Relaxed surfaces of InAs3O9 (Pna21)

Miller indices refer to the conventional cell with roughly a = 10.1 Å, b = 6.8 Å, c = 11.9 Å. A slab's termination, or an adsorbate's site, needn't be the most stable one. Unless it was free, the lattice is the bulk crystal's, which may come from another functional.

A (210) slab (36 As, 12 In and 108 O atoms), relaxed in r2SCAN with the first 88 atoms held:
156
Lattice="11.9559 0 0 0 17.5077 0 0 0 29.6993" pbc="T T F"
O 10.092 2.626 11.447
O 0.412 8.283 11.435
O 0.446 5.541 11.495
O 11.672 12.509 11.565
O 1.589 0.087 11.667
In 0.007 1.566 11.666
In 0.007 10.367 11.7
O 5.694 16.714 11.803
As 3.718 6.383 11.926
O 6.39 3.507 11.988
O 4.901 13.446 12.042
O 0.446 15.034 12.027
As 0.676 6.999 12.431
O 7.566 12.658 12.444
O 10.879 17.463 12.542
O 3.106 15.468 12.562
As 1.545 16.255 12.625
O 8.35 16.533 12.672
O 2.372 6.959 12.875
As 7.523 7.237 12.922
O 4.901 6.029 13.005
O 9.084 8.024 12.986
O 1.589 10.834 13.103
As 6.654 16.493 13.116
O 6.424 8.458 13.52
O 10.879 10.046 13.505
O 0.412 2.477 13.559
As 9.696 17.109 13.621
O 11.672 6.778 13.744
In 5.985 13.125 13.847
In 5.985 4.418 13.881
O 7.566 5.897 13.88
O 5.694 10.984 13.982
O 6.424 0.443 14.053
O 4.114 3.359 14.1
O 6.39 15.209 14.112
As 9.696 9.134 14.183
O 1.309 16.499 14.225
O 9.084 1.088 14.296
O 8.35 10.216 14.429
As 6.654 9.808 14.607
O 7.287 2.992 14.747
As 1.545 10.349 14.677
O 10.092 16.001 14.778
O 4.114 13.253 14.922
As 7.523 1.397 15.022
O 1.309 8.754 14.952
As 0.676 1.938 15.092
O 2.372 1.53 15.271
O 3.106 10.658 15.404
As 3.718 2.612 15.517
O 7.287 12.755 15.474
O 10.092 8.387 15.599
O 0.446 11.303 15.647
O 0.412 14.044 15.587
O 11.672 0.763 15.717
O 1.589 5.849 15.819
In 0.007 7.328 15.818
In 0.007 16.129 15.852
O 5.694 4.968 15.955
O 6.39 9.269 16.14
As 3.718 12.145 16.078
O 4.901 1.7 16.194
O 0.446 3.288 16.179
O 7.566 0.912 16.596
As 0.676 12.761 16.583
O 3.106 3.722 16.714
O 10.879 5.717 16.694
As 1.545 4.509 16.777
O 8.35 4.787 16.824
O 2.372 12.721 17.027
As 7.523 12.999 17.074
O 9.084 13.786 17.138
O 4.901 11.791 17.157
As 6.654 4.747 17.268
O 1.589 16.596 17.256
O 0.412 8.239 17.711
O 6.424 14.22 17.672
O 10.879 15.807 17.658
As 9.696 5.363 17.773
O 11.672 12.54 17.896
In 5.985 1.379 17.999
In 5.985 10.18 18.033
O 7.566 11.659 18.032
O 5.694 16.745 18.134
O 6.424 6.205 18.205
O 6.39 3.463 18.264
O 4.114 9.12 18.252
O 7.395 1.886 7.199
O 6.478 11.352 7.446
O 10.224 11.719 7.741
As 7.025 1.322 8.646
O 10.493 2.75 8.67
As 6.783 10.427 8.713
O 6.282 17.319 8.754
O 5.924 8.976 8.873
O 1.63 5.177 8.95
O 8.417 9.895 9.037
As 9.777 11.049 9.117
O 0.411 14.233 9.336
O 5.932 2.438 9.552
O 5.818 5.168 9.697
O 8.327 1.267 9.849
In 5.938 7.223 9.836
As 9.457 2.661 9.89
O 8.238 3.98 9.929
In 5.947 15.744 9.931
O 10.81 10.113 10.046
O 7.171 14.117 10.046
O 4.021 15.009 9.969
O 6.473 11.341 10.256
O 9.086 12.25 10.273
As 6.567 3.823 10.372
As 1.543 4.597 10.437
O 1.261 2.995 10.797
O 4.121 7.522 10.786
As 7.502 12.644 10.789
As 0.591 13.718 10.838
O 2.302 13.19 11.194
O 3.124 4.89 11.303
O 7.375 7.076 11.291
As 3.614 14.254 11.406
As 9.592 15 18.294
O 1.397 4.67 18.408
O 9.102 6.856 18.397
O 8.28 16.064 18.505
O 10.099 4.224 18.913
O 7.239 8.751 18.902
As 6.569 15.535 18.862
As 1.524 16.61 18.91
As 7.521 7.149 19.262
As 0.589 7.923 19.327
O 0.495 0.405 19.443
O 3.108 17.004 19.427
O 4.832 1.633 19.654
O 9.999 14.245 19.73
O 1.193 15.137 19.653
O 2.26 7.766 19.77
As 3.479 9.085 19.81
In 11.925 13.51 19.768
In 11.916 4.523 19.863
O 2.349 10.479 19.85
O 11.796 6.578 20.002
O 11.91 9.308 20.147
O 6.389 15.021 20.364
As 3.799 0.697 20.582
O 2.439 1.851 20.662
O 7.608 6.569 20.749
O 11.902 2.77 20.826
O 0.304 11.935 20.945
As 0.805 1.319 20.986
O 4.515 8.996 21.029
As 1.047 10.425 21.054
O 4.246 0.027 21.958
O 0.5 0.394 22.253
O 1.417 9.86 22.5

A (210) slab (36 As, 12 In and 108 O atoms), relaxed in r2SCAN with the first 92 atoms held:
156
Lattice="11.9559 0 0 0 17.5077 0 0 0 30.2887" pbc="T T F"
O 6.424 8.458 11.739
O 10.879 10.046 11.724
O 0.412 2.477 11.778
As 9.696 17.109 11.84
O 11.672 6.778 11.963
In 5.985 4.418 12.1
O 7.566 5.897 12.099
In 5.985 13.125 12.066
O 5.694 10.984 12.201
O 6.424 0.443 12.271
O 4.114 3.359 12.319
O 6.39 15.209 12.331
As 9.696 9.134 12.401
O 1.309 16.499 12.444
O 9.084 1.088 12.514
O 8.35 10.216 12.647
As 6.654 9.808 12.826
As 1.545 10.349 12.896
O 7.287 2.992 12.966
O 10.092 16.001 12.996
O 4.114 13.253 13.14
As 7.523 1.397 13.241
O 1.309 8.754 13.171
As 0.676 1.938 13.311
O 2.372 1.53 13.489
O 3.106 10.658 13.622
As 3.718 2.612 13.735
O 7.287 12.755 13.693
O 10.092 8.387 13.818
O 0.412 14.044 13.806
O 11.672 0.763 13.936
O 0.446 11.303 13.865
O 1.589 5.849 14.038
In 0.007 7.328 14.037
In 0.007 16.129 14.071
O 5.694 4.968 14.174
As 3.718 12.145 14.297
O 4.901 1.7 14.412
O 0.446 3.288 14.398
O 6.39 9.269 14.359
O 7.566 0.912 14.814
As 0.676 12.761 14.802
O 3.106 3.722 14.932
O 10.879 5.717 14.913
As 1.545 4.509 14.996
O 8.35 4.787 15.043
O 2.372 12.721 15.246
As 7.523 12.999 15.293
O 4.901 11.791 15.376
O 9.084 13.786 15.356
As 6.654 4.747 15.487
O 1.589 16.596 15.474
O 0.412 8.239 15.93
O 6.424 14.22 15.891
O 10.879 15.807 15.876
As 9.696 5.363 15.992
O 11.672 12.54 16.115
In 5.985 1.379 16.218
In 5.985 10.18 16.252
O 7.566 11.659 16.251
O 6.424 6.205 16.423
O 5.694 16.745 16.353
O 6.39 3.463 16.483
O 4.114 9.12 16.471
O 1.309 4.753 16.596
As 9.696 14.896 16.553
O 9.084 6.85 16.666
O 8.35 15.978 16.799
As 6.654 15.57 16.978
As 1.545 16.111 17.048
O 10.092 4.255 17.149
O 7.287 8.754 17.118
O 4.114 1.506 17.292
O 1.309 14.516 17.323
As 7.523 7.159 17.393
As 0.676 7.7 17.463
O 2.372 7.291 17.641
O 7.287 1.009 17.845
O 3.106 16.42 17.775
As 3.718 8.374 17.887
O 0.412 2.298 17.958
O 10.092 14.149 17.97
O 0.446 17.064 18.017
O 11.672 6.524 18.088
In 0.007 4.383 18.223
O 1.589 11.61 18.19
In 0.007 13.089 18.189
O 5.694 10.73 18.326
As 3.718 0.399 18.449
O 0.446 9.049 18.55
O 6.39 15.031 18.511
O 4.901 7.462 18.565
O 1.256 4.828 7.1
O 0.646 14.248 7.746
O 3.98 14.948 8.129
As 1.185 4.342 8.617
O 3.571 6.804 8.57
O 0.47 2.825 8.866
As 0.934 13.435 9.091
O 11.944 12.031 9.312
O 7.25 7.026 9.465
O 2.566 12.952 9.518
As 3.885 14.184 9.526
O 2.676 4.289 9.58
O 0.202 5.457 9.654
O 0.523 8.198 9.679
As 3.516 5.847 9.85
O 1.616 17.112 9.823
O 5.772 16.619 9.919
In 0.439 1.246 10.092
In 0.209 10.17 10.065
O 5.162 13.327 10.197
O 0.599 14.527 10.54
As 0.686 6.798 10.626
O 10.815 0.039 10.706
O 4.885 5.509 10.746
O 3.241 15.183 10.918
As 1.654 15.85 10.944
O 8.373 16.503 10.918
As 7.51 7.21 11.03
O 2.34 6.531 11.062
O 9.096 8.043 11.212
O 1.693 10.859 11.339
As 6.617 16.477 11.27
O 7.671 6.649 18.95
As 0.639 1.031 19.018
O 3.118 9.464 19.077
O 8.318 10.977 19.226
As 7.632 1.658 19.344
As 1.532 10.298 19.259
O 2.395 1.005 19.371
O 9.219 2.325 19.371
O 10.863 11.999 19.542
O 4.837 17.469 19.582
O 6.577 2.981 19.749
As 6.664 10.71 19.662
O 11.14 4.18 20.092
In 6.187 7.338 20.223
In 6.417 16.262 20.197
O 11.75 0.889 20.37
As 9.494 11.661 20.439
O 7.594 0.396 20.465
O 6.501 9.31 20.61
O 6.179 12.051 20.635
O 8.654 13.218 20.708
As 9.863 3.324 20.763
O 8.544 4.556 20.77
O 1.272 10.481 20.824
O 5.966 5.477 20.977
As 6.912 4.073 21.198
O 6.448 14.683 21.423
O 9.549 10.703 21.719
As 7.163 13.166 21.672
O 9.958 2.56 22.16
O 6.624 3.26 22.543
O 7.234 12.68 23.188

A (101) slab (24 As, 8 In and 72 O atoms), relaxed in r2SCAN with the first 53 atoms held:
104
Lattice="7.1019 0 0 0 15.739 0 0 0 31.0128" pbc="T T F"
O 6.555 8.396 11.8
O 0.952 4.326 12.14
O 1.153 1.259 12.227
O 6.029 13.266 12.18
O 5.782 2.518 12.369
O 1.32 10.428 12.416
As 3.051 10.193 12.495
As 4.051 2.404 12.589
O 3.639 11.699 12.779
As 7.081 9.444 12.957
As 0.02 1.832 13.258
O 3.824 0.866 13.401
O 2.478 6.518 13.489
O 3.592 3.618 13.601
O 5.948 10.375 13.682
O 3.278 9.154 13.89
O 6.447 0.38 13.962
In 5.297 12.363 14.002
In 1.746 4.578 14.101
O 0.655 8.524 14.283
As 2.255 7.85 14.436
O 0.547 2.813 14.471
As 4.846 0.125 14.605
O 4.503 14.261 14.553
O 0.088 5.684 14.946
O 0.041 12.708 15.028
O 4.098 11.725 15.688
O 2.599 7.655 16.028
O 4.624 0.856 16.067
O 2.397 4.588 16.114
O 4.871 5.846 16.257
O 2.231 13.756 16.304
As 0.5 13.521 16.383
As 6.602 5.732 16.477
O 7.014 15.027 16.667
As 3.571 12.772 16.845
As 3.531 5.16 17.146
O 6.829 4.194 17.289
O 1.073 9.846 17.377
O 7.061 6.946 17.489
O 4.704 13.703 17.57
O 0.273 12.482 17.778
O 4.206 3.709 17.85
In 5.356 15.691 17.89
In 1.805 7.906 17.988
O 2.896 11.853 18.171
As 1.295 11.178 18.324
O 6.15 1.851 18.44
O 3.004 6.142 18.359
As 5.806 3.453 18.493
O 3.463 9.012 18.833
O 3.51 0.298 18.915
O 6.555 15.053 19.576
O 7.081 6.289 7.227
O 0.57 15.029 7.402
O 3.665 5.083 7.832
O 2.727 13.455 7.846
O 5.013 15.026 8.238
As 0.451 7.041 8.568
O 2.178 7.378 8.704
As 6.703 14.995 8.691
As 3.552 14.337 8.915
As 3.453 6.198 8.966
O 7.003 8.573 8.976
O 4.698 7.149 9.525
O 6.82 13.413 9.536
O 1.127 3.346 9.59
O 2.859 15.542 9.83
O 6.917 0.438 9.864
O 0.238 5.952 10.023
In 5.361 9.001 10.146
In 1.646 1.42 10.179
O 4.138 13.229 10.192
O 2.868 5.42 10.497
O 5.853 11.045 10.49
As 1.298 4.7 10.552
As 5.712 12.693 10.646
O 3.443 2.334 11.076
O 3.507 9.343 11.162
O 0.95 11.103 19.938
O 6.019 4.166 19.979
O 1.267 7.981 20.099
O 5.827 9 20.164
As 4.1 8.732 20.332
As 3.065 0.725 20.436
O 1.371 1.099 20.47
As 0 0.117 20.898
O 4.044 7.095 20.927
O 3.609 2.152 21.096
As 0.041 8.369 21.123
O 3.245 15.023 21.407
O 3.652 9.83 21.514
In 5.353 3.115 21.66
In 1.922 10.901 21.734
O 6.171 1.168 21.806
O 6.583 6.928 21.89
O 0.579 14.582 21.934
O 0.496 9.491 22.289
As 4.899 6.596 22.447
O 4.828 4.921 22.543
O 2.411 12.683 22.549
As 2.175 14.348 22.678
O 4.459 7.496 23.697
O 2.369 15.061 24.095
